Relaxed structures from a DFT study of S on Ru's site at the I1 stacking fault on (0001) in Ru (P63/mmc)

They can include metastable forms and reference structures, such as a clean host or a free molecule. Learned potentials proposed many of the starting structures, and made any amorphous part.

A guest at one site (Ru131S), relaxed in r2SCAN:
132
Lattice="8.1128 -4.6839 0 0 9.3679 0 -1.3521 0.7807 23.4827" pbc="T T T"
Ru 6.767 -3.907 2.109
Ru 2.709 -1.564 2.108
Ru 5.417 -1.566 2.109
Ru 1.356 0.778 2.119
Ru 4.061 0.778 2.108
Ru 6.767 0.778 2.114
Ru 0.006 3.119 2.109
Ru 2.71 3.12 2.107
Ru 5.412 3.119 2.109
Ru 1.357 5.464 2.109
Ru 4.061 5.461 2.114
Ru 0.006 7.803 2.107
Ru 4.06 -2.342 4.248
Ru 0.005 -0.002 4.247
Ru 2.708 -0.002 4.246
Ru 5.411 -0.003 4.248
Ru 1.357 2.339 4.247
Ru 6.765 2.341 4.248
Ru 0.007 4.68 4.247
Ru 2.708 4.681 4.248
Ru 5.415 4.68 4.247
Ru 6.765 -2.344 4.253
Ru 4.06 2.339 4.258
Ru 1.356 7.025 4.258
Ru 6.771 -3.908 6.382
Ru 2.71 -1.558 6.385
Ru 5.416 -1.566 6.381
Ru 1.358 0.777 6.388
Ru 4.056 0.774 6.385
Ru 6.765 0.778 6.374
Ru 0.009 3.116 6.382
Ru 2.701 3.116 6.382
Ru 5.409 3.117 6.381
Ru 1.357 5.467 6.381
Ru 4.061 5.462 6.374
Ru 0.004 7.812 6.382
Ru 4.063 -2.344 8.48
Ru 6.769 -2.347 8.494
Ru 0.006 -0.001 8.504
Ru 2.701 0.002 8.502
Ru 5.414 -0.004 8.48
Ru 1.356 2.338 8.504
Ru 4.056 2.338 8.493
Ru 6.763 2.338 8.479
Ru 0.005 4.682 8.478
Ru 2.708 4.684 8.479
Ru 5.413 4.68 8.478
Ru 1.355 7.028 8.493
Ru 5.409 -1.561 10.656
S 1.352 0.781 10.656
Ru 4.145 0.783 10.658
Ru 6.759 0.779 10.656
Ru 5.409 3.123 10.656
Ru -0.043 3.201 10.654
Ru 2.752 3.206 10.656
Ru 1.352 5.465 10.656
Ru 4.058 5.467 10.656
Ru 6.672 5.463 10.654
Ru -0.048 7.724 10.656
Ru 2.747 7.729 10.658
Ru 5.403 -3.118 12.833
Ru 1.348 -0.776 12.809
Ru 4.048 -0.776 12.819
Ru 6.755 -0.778 12.833
Ru 0.003 1.559 12.811
Ru 2.698 1.563 12.809
Ru 5.404 1.565 12.835
Ru 1.349 3.901 12.82
Ru 4.055 3.907 12.834
Ru 6.761 3.907 12.82
Ru -0.004 6.245 12.834
Ru 2.699 6.247 12.835
Ru 6.761 -3.897 14.928
Ru 2.695 -1.555 14.931
Ru 5.401 -1.557 14.932
Ru 1.346 0.784 14.925
Ru 4.046 0.785 14.931
Ru 6.756 0.783 14.938
Ru -0.005 3.119 14.928
Ru 2.7 3.117 14.931
Ru 5.408 3.128 14.932
Ru 1.347 5.462 14.932
Ru 4.052 5.468 14.938
Ru 0.003 7.813 14.931
Ru 5.407 -3.119 17.065
Ru 1.347 -0.777 17.066
Ru 4.052 -0.778 17.06
Ru 6.757 -0.781 17.065
Ru -0.004 1.564 17.067
Ru 2.699 1.564 17.066
Ru 5.402 1.565 17.065
Ru 1.348 3.905 17.055
Ru 4.052 3.905 17.065
Ru 6.757 3.906 17.055
Ru -0.004 6.249 17.065
Ru 2.698 6.249 17.065
Ru 6.756 -3.901 19.205
Ru 2.698 -1.558 19.204
Ru 5.4 -1.557 19.204
Ru 1.348 0.783 19.193
Ru 4.05 0.785 19.204
Ru 6.756 0.784 19.199
Ru -0.005 3.125 19.205
Ru 2.699 3.126 19.206
Ru 5.406 3.127 19.203
Ru 1.347 5.465 19.203
Ru 4.051 5.467 19.199
Ru -0.006 7.809 19.206
Ru 5.407 -3.122 21.331
Ru 1.351 -0.779 21.336
Ru 4.055 -0.78 21.334
Ru 6.76 -0.779 21.331
Ru 0 1.561 21.333
Ru 2.702 1.562 21.336
Ru 5.406 1.561 21.334
Ru 1.351 3.904 21.332
Ru 4.054 3.903 21.332
Ru 6.759 3.904 21.332
Ru -0.001 6.247 21.332
Ru 2.703 6.248 21.334
Ru 2.705 -1.562 23.465
Ru 5.41 -1.562 23.462
Ru -1.35 0.78 23.46
Ru 1.352 0.781 23.462
Ru 4.058 0.78 23.465
Ru 0.001 3.121 23.46
Ru 2.706 3.122 23.463
Ru 5.411 3.123 23.464
Ru -1.351 5.462 23.461
Ru 1.354 5.462 23.464
Ru 4.059 5.465 23.461
Ru 0.001 7.806 23.463

A guest at one site (Ru131S), relaxed in r2SCAN with forces of up to 0.12 eV/Å left:
132
Lattice="8.1128 -4.6839 0 0 9.3679 0 -1.3521 0.7807 23.4827" pbc="T T T"
Ru 2.708 -1.561 2.105
Ru 5.411 -1.562 2.104
Ru 1.357 0.777 2.11
Ru 4.059 0.779 2.117
Ru 6.762 0.779 2.104
Ru 0.002 3.121 2.109
Ru 2.71 3.12 2.11
Ru 5.41 3.119 2.105
Ru 1.363 5.461 2.11
Ru 4.06 5.461 2.106
Ru 6.769 5.457 2.11
Ru 0.005 7.806 2.106
Ru 6.751 -2.351 4.223
Ru 0.004 0.001 4.244
Ru 2.709 0 4.247
Ru 5.409 0 4.247
Ru 4.059 2.338 4.247
Ru 6.76 2.343 4.241
Ru 0.003 4.697 4.223
Ru 2.705 4.68 4.244
Ru 5.412 4.682 4.247
Ru 1.356 7.024 4.247
Ru 4.055 7.026 4.241
Ru 1.358 2.339 4.258
Ru -0.038 3.145 6.328
Ru 5.405 -1.567 6.371
Ru 1.36 0.777 6.387
Ru 4.059 0.779 6.387
Ru 6.764 0.787 6.371
Ru 2.712 3.118 6.387
Ru 5.409 3.125 6.373
Ru 1.364 5.462 6.373
Ru 4.063 5.465 6.374
Ru 6.769 5.456 6.373
Ru 0.003 7.801 6.374
Ru 2.703 7.805 6.373
S 1.075 2.502 8.279
Ru 6.736 -2.363 8.491
Ru 2.746 -0.035 8.502
Ru 5.426 -0.01 8.482
Ru 4.108 2.323 8.502
Ru 6.758 2.357 8.485
Ru 0.006 4.716 8.491
Ru 2.721 4.699 8.495
Ru 5.416 4.677 8.485
Ru 1.362 7.022 8.485
Ru 4.042 7.021 8.485
Ru -0.004 9.346 8.495
Ru 6.79 -3.907 10.659
Ru 5.424 -1.554 10.663
Ru 1.361 0.708 10.706
Ru 4.055 0.781 10.651
Ru 6.762 0.764 10.663
Ru -0.031 3.14 10.709
Ru 5.408 3.133 10.671
Ru 2.772 3.151 10.706
Ru 1.371 5.441 10.659
Ru 4.069 5.451 10.662
Ru 0.018 7.803 10.662
Ru 2.695 7.801 10.671
Ru 1.355 -0.774 12.807
Ru 4.063 -0.781 12.835
Ru 6.77 -0.786 12.802
Ru 0.005 1.556 12.832
Ru 2.707 1.56 12.829
Ru 5.412 1.556 12.835
Ru 1.359 3.901 12.832
Ru 4.052 3.898 12.807
Ru 6.763 3.903 12.837
Ru 0.005 6.246 12.833
Ru 2.705 6.244 12.837
Ru 5.411 6.241 12.833
Ru 6.764 -3.901 14.93
Ru 2.702 -1.56 14.936
Ru 5.412 -1.562 14.933
Ru 1.354 0.784 14.948
Ru 4.053 0.782 14.929
Ru 6.763 0.778 14.933
Ru -0.001 3.123 14.946
Ru 2.702 3.12 14.948
Ru 5.406 3.124 14.936
Ru 1.352 5.461 14.93
Ru 4.058 5.464 14.934
Ru 0.001 7.806 14.934
Ru 5.406 -3.122 17.072
Ru 4.057 -0.779 17.07
Ru 6.759 -0.78 17.068
Ru -0.004 1.561 17.072
Ru 2.706 1.56 17.075
Ru 5.407 1.56 17.07
Ru 1.351 3.907 17.072
Ru 4.055 3.906 17.064
Ru 6.758 3.906 17.069
Ru -0.002 6.247 17.072
Ru 2.701 6.247 17.069
Ru 1.349 8.587 17.064
Ru 2.7 -1.559 19.208
Ru 5.404 -1.559 19.206
Ru 1.348 0.783 19.208
Ru 4.051 0.784 19.2
Ru 6.757 0.784 19.206
Ru -0.004 3.125 19.209
Ru 2.7 3.125 19.208
Ru 5.404 3.125 19.208
Ru 1.348 5.468 19.202
Ru 4.052 5.467 19.206
Ru 6.756 5.466 19.202
Ru -0.004 7.809 19.206
Ru 5.409 -3.122 21.335
Ru 1.351 -0.779 21.331
Ru 4.055 -0.779 21.335
Ru 6.761 -0.781 21.329
Ru -0.002 1.561 21.333
Ru 2.704 1.562 21.336
Ru 5.406 1.561 21.335
Ru 1.351 3.905 21.333
Ru 4.054 3.904 21.331
Ru 6.759 3.906 21.335
Ru 0 6.245 21.335
Ru 2.701 6.245 21.335
Ru 2.705 -1.562 23.463
Ru 5.411 -1.563 23.46
Ru -1.351 0.782 23.459
Ru 1.353 0.781 23.462
Ru 4.055 0.782 23.458
Ru 0 3.123 23.472
Ru 2.704 3.121 23.462
Ru 5.41 3.123 23.463
Ru -1.35 5.464 23.46
Ru 1.352 5.463 23.459
Ru 4.059 5.464 23.461
Ru 0.002 7.805 23.461

A guest at one site (Ru131S), relaxed in r2SCAN:
132
Lattice="8.1128 -4.6839 0 0 9.3679 0 -1.3521 0.7807 23.4827" pbc="T T T"
S 0.947 1.014 2.028
Ru 5.417 -1.566 2.109
Ru 4.089 0.771 2.114
Ru 6.742 0.804 2.109
Ru 5.426 3.121 2.109
Ru -0.024 3.159 2.111
Ru 2.765 3.153 2.11
Ru 1.362 5.45 2.109
Ru 4.027 5.469 2.109
Ru 6.717 5.467 2.111
Ru 0.004 7.739 2.11
Ru 2.729 7.783 2.114
Ru 0.026 -0.012 4.25
Ru 1.375 2.326 4.25
Ru 4.065 2.327 4.247
Ru 1.369 7.026 4.247
Ru 4.071 -2.348 4.257
Ru 6.772 -2.348 4.265
Ru 2.727 -0.013 4.276
Ru 5.421 -0.01 4.257
Ru 6.769 2.337 4.257
Ru 0.004 4.687 4.256
Ru 2.713 4.68 4.257
Ru 5.408 4.679 4.256
Ru 6.774 -3.91 6.382
Ru 5.42 -1.568 6.382
Ru 1.364 0.774 6.366
Ru 4.069 0.776 6.387
Ru 6.77 0.777 6.388
Ru 0.013 3.115 6.382
Ru 2.715 3.114 6.38
Ru 5.419 3.114 6.379
Ru 1.364 5.46 6.379
Ru 4.064 5.458 6.388
Ru 0.013 7.802 6.38
Ru 2.715 7.798 6.387
Ru 4.066 -2.346 8.49
Ru 6.774 -2.349 8.481
Ru 0.009 -0.006 8.488
Ru 2.712 -0.004 8.489
Ru 5.416 -0.006 8.49
Ru 1.362 2.337 8.488
Ru 4.065 2.337 8.481
Ru 6.771 2.338 8.489
Ru 0.011 4.678 8.488
Ru 2.713 4.677 8.489
Ru 5.419 4.678 8.488
Ru 1.361 7.021 8.481
Ru 1.359 0.777 10.641
Ru 2.708 -1.559 10.663
Ru 5.416 -1.566 10.661
Ru 4.056 0.776 10.663
Ru 6.765 0.779 10.654
Ru 0.006 3.124 10.663
Ru 2.708 3.12 10.665
Ru 5.412 3.125 10.656
Ru 1.352 5.46 10.656
Ru 4.06 5.461 10.654
Ru 6.762 5.459 10.663
Ru 0.004 7.805 10.665
Ru 5.408 -3.123 12.827
Ru 4.056 -0.781 12.825
Ru 6.76 -0.78 12.827
Ru 0.002 1.56 12.829
Ru 2.703 1.564 12.828
Ru 5.407 1.561 12.828
Ru 1.353 3.905 12.825
Ru 4.054 3.903 12.827
Ru 6.759 3.902 12.825
Ru -0.001 6.247 12.827
Ru 2.704 6.247 12.828
Ru 1.35 8.587 12.828
Ru 6.76 -3.901 14.931
Ru 2.701 -1.56 14.934
Ru 5.406 -1.56 14.933
Ru 1.348 0.783 14.928
Ru 4.053 0.783 14.934
Ru 6.758 0.782 14.933
Ru -0.003 3.122 14.931
Ru 2.701 3.123 14.935
Ru 5.406 3.124 14.933
Ru 1.35 5.467 14.933
Ru 4.054 5.466 14.933
Ru -0.002 7.809 14.935
Ru 5.406 -3.121 17.065
Ru 1.348 -0.777 17.063
Ru 4.056 -0.78 17.064
Ru 6.758 -0.779 17.065
Ru -0.003 1.563 17.08
Ru 2.699 1.563 17.063
Ru 5.405 1.563 17.068
Ru 1.35 3.905 17.06
Ru 4.051 3.906 17.065
Ru 6.758 3.905 17.06
Ru -0.005 6.249 17.065
Ru 2.701 6.248 17.068
Ru 6.758 -3.902 19.206
Ru 2.699 -1.557 19.203
Ru 5.405 -1.559 19.211
Ru 1.348 0.783 19.203
Ru 4.05 0.783 19.203
Ru 6.757 0.784 19.202
Ru -0.002 3.125 19.206
Ru 2.699 3.122 19.211
Ru 5.405 3.125 19.2
Ru 1.348 5.466 19.2
Ru 4.052 5.466 19.202
Ru -0.002 7.811 19.211
Ru 1.351 -0.78 21.333
Ru 4.056 -0.78 21.333
Ru 6.762 -0.779 21.327
Ru 0.001 1.561 21.347
Ru 2.703 1.562 21.333
Ru 5.406 1.565 21.327
Ru 1.356 3.904 21.328
Ru 4.057 3.901 21.333
Ru 6.762 3.9 21.328
Ru 0.002 6.246 21.333
Ru 2.7 6.246 21.327
Ru 5.408 6.243 21.327
Ru 5.409 -1.562 23.444
Ru 1.364 0.774 23.446
Ru 2.711 -1.562 23.457
Ru 4.06 0.775 23.457
Ru 6.758 0.79 23.453
Ru 0.012 3.123 23.46
Ru 2.71 3.112 23.464
Ru 5.41 3.123 23.453
Ru 1.353 5.463 23.453
Ru 4.047 5.463 23.453
Ru 0.012 7.807 23.464
Ru -1.347 10.138 23.46

A guest at one site (Ru131S), relaxed in r2SCAN:
132
Lattice="8.1128 -4.6839 0 0 9.3679 0 -1.3521 0.7807 23.4827" pbc="T T T"
Ru 6.768 -3.907 2.107
Ru 2.709 -1.565 2.109
Ru 5.417 -1.566 2.107
Ru 1.358 0.777 2.119
Ru 4.062 0.778 2.106
Ru 6.767 0.778 2.111
Ru 0.007 3.119 2.109
Ru 2.711 3.119 2.106
Ru 5.413 3.118 2.108
Ru 1.358 5.464 2.108
Ru 4.062 5.461 2.112
Ru 0.007 7.802 2.107
Ru 4.063 -2.343 4.246
Ru 0.005 0 4.246
Ru 2.711 0 4.245
Ru 5.413 -0.003 4.245
Ru 1.358 2.34 4.244
Ru 6.765 2.34 4.246
Ru 0.007 4.68 4.247
Ru 2.709 4.68 4.247
Ru 5.415 4.681 4.244
Ru 6.766 -2.342 4.25
Ru 4.061 2.342 4.254
Ru 1.357 7.024 4.255
Ru 6.767 -3.904 6.374
Ru 2.713 -1.562 6.374
Ru 5.417 -1.564 6.38
Ru 1.358 0.782 6.382
Ru 4.062 0.779 6.375
Ru 6.763 0.775 6.375
Ru 0.008 3.116 6.382
Ru 2.706 3.117 6.382
Ru 5.41 3.119 6.381
Ru 1.358 5.466 6.377
Ru 4.066 5.46 6.375
Ru 0.004 7.808 6.373
Ru 6.773 -2.343 8.497
Ru 0.002 0.001 8.494
Ru 2.709 0.002 8.489
Ru 5.408 -0.005 8.482
Ru 4.053 2.341 8.496
Ru 6.764 2.332 8.478
Ru 1.357 2.35 8.487
Ru 0.007 4.682 8.479
Ru 2.708 4.684 8.48
Ru 5.42 4.68 8.48
Ru 1.356 7.019 8.477
Ru 4.062 7.017 8.479
S 1.355 0.279 10.514
Ru 5.41 -1.556 10.658
Ru 6.744 0.722 10.658
Ru 4.142 0.8 10.668
Ru 5.406 3.132 10.657
Ru -0.028 3.189 10.656
Ru 2.736 3.191 10.658
Ru 4.076 5.408 10.658
Ru 1.351 5.459 10.656
Ru 6.674 5.481 10.665
Ru -0.048 7.731 10.662
Ru 2.751 7.736 10.663
Ru 5.398 -3.117 12.835
Ru 1.348 -0.77 12.831
Ru 4.047 -0.767 12.828
Ru 6.753 -0.781 12.835
Ru 0.008 1.571 12.827
Ru 2.691 1.573 12.827
Ru 5.409 1.567 12.838
Ru 1.349 3.899 12.817
Ru 4.056 3.904 12.837
Ru 6.762 3.916 12.83
Ru -0.009 6.245 12.833
Ru 2.704 6.247 12.834
Ru 6.76 -3.895 14.933
Ru 2.697 -1.556 14.938
Ru 5.401 -1.554 14.936
Ru 1.345 0.788 14.93
Ru 4.046 0.787 14.935
Ru 6.757 0.782 14.94
Ru -0.006 3.121 14.93
Ru 2.7 3.119 14.932
Ru 5.407 3.131 14.936
Ru 1.347 5.465 14.931
Ru 4.049 5.466 14.94
Ru 0 7.811 14.938
Ru 5.405 -3.118 17.068
Ru 1.347 -0.777 17.068
Ru 4.051 -0.777 17.061
Ru 6.756 -0.779 17.069
Ru -0.004 1.566 17.071
Ru 2.699 1.566 17.069
Ru 5.402 1.566 17.068
Ru 1.347 3.906 17.056
Ru 4.051 3.906 17.069
Ru 6.757 3.908 17.058
Ru -0.005 6.248 17.068
Ru 2.698 6.248 17.069
Ru 6.755 -3.901 19.208
Ru 2.698 -1.557 19.206
Ru 5.4 -1.556 19.206
Ru 1.347 0.783 19.196
Ru 4.05 0.784 19.207
Ru 6.755 0.785 19.202
Ru -0.005 3.126 19.208
Ru 2.698 3.127 19.209
Ru 5.405 3.127 19.206
Ru 1.347 5.466 19.205
Ru 4.05 5.468 19.202
Ru -0.007 7.81 19.208
Ru 1.35 -0.78 21.336
Ru 4.055 -0.78 21.334
Ru 6.759 -0.78 21.333
Ru -0.001 1.562 21.335
Ru 2.702 1.561 21.336
Ru 5.406 1.561 21.335
Ru 1.351 3.904 21.333
Ru 4.054 3.904 21.333
Ru 6.76 3.904 21.333
Ru -0.002 6.247 21.333
Ru 2.703 6.247 21.336
Ru 5.407 6.245 21.332
Ru 2.706 -1.562 23.464
Ru 5.411 -1.563 23.462
Ru -1.349 0.779 23.46
Ru 1.352 0.78 23.46
Ru 4.058 0.779 23.464
Ru 0.002 3.12 23.459
Ru 2.706 3.121 23.463
Ru 5.412 3.123 23.463
Ru -1.35 5.462 23.462
Ru 1.354 5.462 23.464
Ru 4.059 5.464 23.461
Ru 0.001 7.805 23.462

A guest at one site (Ru131S), relaxed in r2SCAN:
132
Lattice="8.1128 -4.6839 0 0 9.3679 0 -1.3521 0.7807 23.4827" pbc="T T T"
Ru 6.77 -3.909 2.115
Ru 2.709 -1.565 2.101
Ru 5.416 -1.566 2.103
Ru 1.358 0.777 2.106
Ru 4.061 0.778 2.115
Ru 6.766 0.776 2.104
Ru 0.004 3.118 2.11
Ru 2.711 3.117 2.11
Ru 5.413 3.118 2.101
Ru 1.361 5.457 2.116
Ru 4.063 5.46 2.103
Ru 0.007 7.802 2.103
Ru 4.063 -2.342 4.239
Ru 6.766 -2.347 4.241
Ru 2.711 -0.005 4.239
Ru 5.411 -0.004 4.245
Ru 4.062 2.338 4.245
Ru 6.763 2.343 4.239
Ru 0.004 4.681 4.237
Ru 2.71 4.679 4.239
Ru 5.414 4.68 4.246
Ru 1.357 7.021 4.246
Ru 0.004 9.364 4.237
Ru 1.359 2.335 4.265
Ru 6.775 -3.908 6.377
Ru 5.414 -1.562 6.365
Ru 1.353 0.766 6.358
Ru 4.051 0.777 6.378
Ru 6.761 0.791 6.367
Ru 0.005 3.109 6.374
Ru 2.704 3.112 6.385
Ru 5.414 3.122 6.367
Ru 1.357 5.461 6.36
Ru 4.066 5.475 6.369
Ru 0.003 7.802 6.369
Ru 2.71 7.802 6.371
Ru 6.715 -2.368 8.489
Ru 4.076 -2.303 8.481
Ru 2.713 -0.017 8.487
Ru 5.422 -0.003 8.477
Ru 4.113 2.316 8.492
Ru 6.752 2.379 8.482
S 1.361 2.822 8.518
Ru -0.012 4.731 8.488
Ru 2.727 4.737 8.489
Ru 5.405 4.68 8.479
Ru 1.357 7.027 8.48
Ru -0.005 9.348 8.484
Ru 6.779 -3.905 10.646
Ru 4.043 0.778 10.649
Ru 5.418 -1.548 10.664
Ru 1.348 0.707 10.703
Ru 6.752 0.778 10.661
Ru -0.034 3.135 10.68
Ru 2.746 3.142 10.674
Ru 5.397 3.132 10.666
Ru 1.354 5.466 10.674
Ru 4.06 5.464 10.659
Ru 0.01 7.805 10.659
Ru 2.692 7.805 10.66
Ru 5.405 -3.121 12.83
Ru 1.349 -0.768 12.806
Ru 4.057 -0.778 12.832
Ru 6.764 -0.782 12.801
Ru -0.002 1.562 12.824
Ru 2.699 1.565 12.822
Ru 5.404 1.564 12.83
Ru 1.349 3.905 12.829
Ru 4.048 3.904 12.802
Ru 6.754 3.906 12.833
Ru 2.702 6.249 12.831
Ru -0.003 6.251 12.83
Ru 6.759 -3.897 14.925
Ru 2.697 -1.557 14.932
Ru 5.407 -1.559 14.93
Ru 1.348 0.787 14.945
Ru 4.048 0.787 14.926
Ru 6.757 0.782 14.929
Ru -0.005 3.127 14.941
Ru 2.698 3.124 14.938
Ru 5.401 3.128 14.933
Ru 1.347 5.465 14.928
Ru 4.053 5.467 14.932
Ru -0.004 7.81 14.93
Ru 5.403 -3.119 17.069
Ru 1.346 -0.777 17.062
Ru 4.053 -0.776 17.066
Ru 6.756 -0.777 17.064
Ru -0.008 1.565 17.067
Ru 2.702 1.564 17.07
Ru 5.404 1.564 17.065
Ru 1.347 3.909 17.069
Ru 4.051 3.908 17.061
Ru 6.754 3.908 17.066
Ru -0.005 6.25 17.066
Ru 2.698 6.25 17.063
Ru 6.754 -3.9 19.199
Ru 2.698 -1.557 19.204
Ru 5.402 -1.558 19.203
Ru 1.346 0.786 19.206
Ru 4.049 0.786 19.198
Ru 6.755 0.785 19.203
Ru -0.006 3.126 19.208
Ru 2.698 3.127 19.203
Ru 5.402 3.126 19.206
Ru 1.346 5.471 19.2
Ru 4.05 5.469 19.204
Ru -0.006 7.81 19.203
Ru 5.408 -3.121 21.334
Ru 1.35 -0.778 21.329
Ru 4.055 -0.779 21.333
Ru 6.76 -0.781 21.326
Ru -0.003 1.562 21.329
Ru 2.703 1.562 21.335
Ru 5.406 1.562 21.334
Ru 1.35 3.906 21.332
Ru 4.054 3.904 21.329
Ru 6.758 3.906 21.333
Ru -0.001 6.245 21.332
Ru 2.701 6.246 21.333
Ru 2.706 -1.563 23.461
Ru 5.412 -1.564 23.456
Ru -1.351 0.781 23.456
Ru 1.353 0.78 23.46
Ru 4.056 0.781 23.458
Ru 0.001 3.122 23.472
Ru 2.705 3.121 23.458
Ru 5.411 3.121 23.461
Ru -1.349 5.462 23.458
Ru 1.352 5.463 23.456
Ru 4.06 5.464 23.459
Ru 0.002 7.802 23.459

A guest at one site (Ru131S), relaxed in r2SCAN:
132
Lattice="8.1128 -4.6839 0 0 9.3679 0 -1.3521 0.7807 23.4827" pbc="T T T"
Ru 2.71 -1.563 2.101
Ru 5.413 -1.564 2.102
Ru 1.356 0.778 2.116
Ru 4.06 0.776 2.101
Ru 6.764 0.778 2.096
Ru 0.006 3.123 2.1
Ru 2.705 3.123 2.099
Ru 5.411 3.119 2.102
Ru 1.356 5.464 2.102
Ru 4.06 5.462 2.096
Ru 6.763 5.458 2.1
Ru 0 7.805 2.099
Ru 4.065 -2.347 4.234
Ru 6.77 -2.348 4.24
Ru 0.013 0 4.206
Ru 2.697 0.004 4.21
Ru 5.417 -0.006 4.234
Ru 1.358 2.33 4.206
Ru 4.052 2.337 4.24
Ru 6.758 2.337 4.233
Ru 0.002 4.688 4.234
Ru 2.708 4.688 4.233
Ru 5.406 4.679 4.234
Ru 1.354 7.032 4.24
Ru 5.408 -1.561 6.368
Ru 4.089 0.787 6.362
Ru 6.761 0.779 6.378
Ru -0.017 3.14 6.361
Ru 2.728 3.141 6.362
Ru 5.415 3.123 6.369
Ru 1.354 5.458 6.369
Ru 4.058 5.465 6.378
Ru 6.737 5.47 6.361
Ru -0.005 7.776 6.362
Ru 2.715 7.774 6.362
S 1.322 0.798 6.854
Ru 4.06 -2.337 8.489
Ru 6.754 -2.339 8.48
Ru 2.736 -0.019 8.506
Ru 5.406 -0.006 8.489
Ru 4.064 2.346 8.477
Ru 6.756 2.345 8.489
Ru 1.352 2.393 8.519
Ru 0.003 4.687 8.49
Ru 2.699 4.686 8.489
Ru 5.407 4.679 8.49
Ru 1.352 7.017 8.477
Ru -0.044 9.342 8.519
Ru 6.75 -3.892 10.672
Ru 5.411 -1.563 10.659
Ru 1.343 0.785 10.652
Ru 4.054 0.793 10.666
Ru 6.755 0.786 10.666
Ru -0.015 3.125 10.672
Ru 2.712 3.126 10.672
Ru 5.398 3.121 10.657
Ru 1.348 5.474 10.657
Ru 4.048 5.466 10.666
Ru 0.001 7.798 10.672
Ru 2.692 7.802 10.666
Ru 4.049 -0.776 12.826
Ru 6.751 -0.774 12.83
Ru -0.011 1.567 12.83
Ru 2.696 1.567 12.829
Ru 5.398 1.567 12.831
Ru 1.345 3.909 12.827
Ru 4.048 3.909 12.83
Ru 6.752 3.906 12.827
Ru -0.01 6.249 12.83
Ru 2.694 6.252 12.831
Ru 5.398 6.25 12.83
Ru 1.343 8.591 12.829
Ru 6.751 -3.897 14.934
Ru 2.694 -1.554 14.934
Ru 5.4 -1.556 14.934
Ru 1.34 0.787 14.93
Ru 4.045 0.786 14.934
Ru 6.75 0.787 14.938
Ru -0.01 3.127 14.934
Ru 2.693 3.128 14.935
Ru 5.398 3.128 14.934
Ru 1.341 5.471 14.934
Ru 4.045 5.47 14.938
Ru -0.01 7.813 14.935
Ru 5.398 -3.116 17.065
Ru 1.341 -0.774 17.065
Ru 4.047 -0.775 17.065
Ru 6.75 -0.775 17.065
Ru -0.008 1.566 17.074
Ru 2.693 1.567 17.065
Ru 5.399 1.566 17.066
Ru 1.342 3.909 17.065
Ru 4.044 3.909 17.066
Ru 6.75 3.909 17.065
Ru -0.011 6.253 17.066
Ru 2.695 6.251 17.066
Ru 6.75 -3.897 19.2
Ru 2.692 -1.555 19.202
Ru 5.398 -1.555 19.203
Ru 1.341 0.786 19.2
Ru 4.045 0.788 19.202
Ru 6.75 0.787 19.203
Ru -0.011 3.128 19.2
Ru 2.694 3.129 19.205
Ru 5.397 3.129 19.201
Ru 1.341 5.471 19.201
Ru 4.046 5.47 19.203
Ru -0.011 7.812 19.205
Ru 5.403 -3.12 21.325
Ru 1.345 -0.776 21.325
Ru 4.052 -0.779 21.33
Ru 6.755 -0.777 21.325
Ru -0.006 1.564 21.339
Ru 2.697 1.565 21.325
Ru 5.401 1.565 21.331
Ru 1.347 3.906 21.326
Ru 4.048 3.906 21.329
Ru 6.755 3.906 21.326
Ru 2.697 6.249 21.331
Ru -0.007 6.251 21.329
Ru 6.759 -3.901 23.454
Ru 5.41 -1.562 23.464
Ru 1.35 0.782 23.455
Ru 4.054 0.782 23.453
Ru 6.758 0.781 23.453
Ru -0.003 3.123 23.454
Ru 2.701 3.12 23.465
Ru 5.406 3.122 23.452
Ru 1.351 5.466 23.452
Ru 4.054 5.466 23.453
Ru 0 7.811 23.465
Ru 2.702 7.807 23.453
